Relaxed crystal structures

Ba2OTe (R-3m), relaxed in r2SCAN:
{"group": "R-3m", "cell": {"a": 4.382, "c": 22.293}, "sites": [["Te", "3a", 0, 0, 0], ["O", "3b", 0, 0, 0.5], ["Ba", "6c", 0, 0, 0.2316]]}
